Relaxed structures: ScIn3C3

In ScIn3C3, every In atom was replaced by Al or Ga. Each began in the structure of ScIn3C3, and the atoms and the lattice relaxed within its symmetry.

ScIn3C3 (P-6m2), relaxed in LDA (VASP):
{"group": "P-6m2", "cell": {"a": 3.752, "c": 9.771}, "sites": [["C", "1c", "1/3", "2/3", 0], ["C", "2i", "2/3", "1/3", 0.287], ["In", "1a", 0, 0, 0], ["In", "2h", "1/3", "2/3", 0.2513], ["Sc", "1f", "2/3", "1/3", 0.5]]}

ScAl3C3 (P-6m2), unstable to distortion according to a learned potential, relaxed in PBEsol (our DFT code):
{"group": "P-6m2", "cell": {"a": 3.425, "c": 9.182}, "sites": [["Al", "1a", 0, 0, 0], ["Al", "2h", "1/3", "2/3", 0.2331], ["C", "1c", "1/3", "2/3", 0], ["C", "2i", "2/3", "1/3", 0.2736], ["Sc", "1f", "2/3", "1/3", 0.5]]}

ScGa3C3 (P-6m2), relaxed in PBEsol (our DFT code):
{"group": "P-6m2", "cell": {"a": 3.432, "c": 9.428}, "sites": [["C", "1c", "1/3", "2/3", 0], ["C", "2i", "2/3", "1/3", 0.2768], ["Ga", "1a", 0, 0, 0], ["Ga", "2h", "1/3", "2/3", 0.244], ["Sc", "1f", "2/3", "1/3", 0.5]]}

ScGa3C3 (P-6m2), relaxed in LDA (VASP):
{"group": "P-6m2", "cell": {"a": 3.401, "c": 9.348}, "sites": [["C", "1c", "1/3", "2/3", 0], ["C", "2i", "2/3", "1/3", 0.2765], ["Ga", "1a", 0, 0, 0], ["Ga", "2h", "1/3", "2/3", 0.2442], ["Sc", "1f", "2/3", "1/3", 0.5]]}

ScGa3C3 (P-6m2), held on the lattice of ScIn3C3, relaxed in r2SCAN (our DFT code):
{"group": "P-6m2", "cell": {"a": 3.804, "c": 9.988}, "sites": [["C", "1c", "1/3", "2/3", 0], ["C", "2i", "2/3", "1/3", 0.2828], ["Ga", "1a", 0, 0, 0], ["Ga", "2h", "1/3", "2/3", 0.247], ["Sc", "1f", "2/3", "1/3", 0.5]]}

ScGa3C3 (P-6m2), held on the lattice of ScIn3C3, relaxed in PBEsol (our DFT code):
{"group": "P-6m2", "cell": {"a": 3.783, "c": 9.874}, "sites": [["C", "1c", "1/3", "2/3", 0], ["C", "2i", "2/3", "1/3", 0.2815], ["Ga", "1a", 0, 0, 0], ["Ga", "2h", "1/3", "2/3", 0.246], ["Sc", "1f", "2/3", "1/3", 0.5]]}
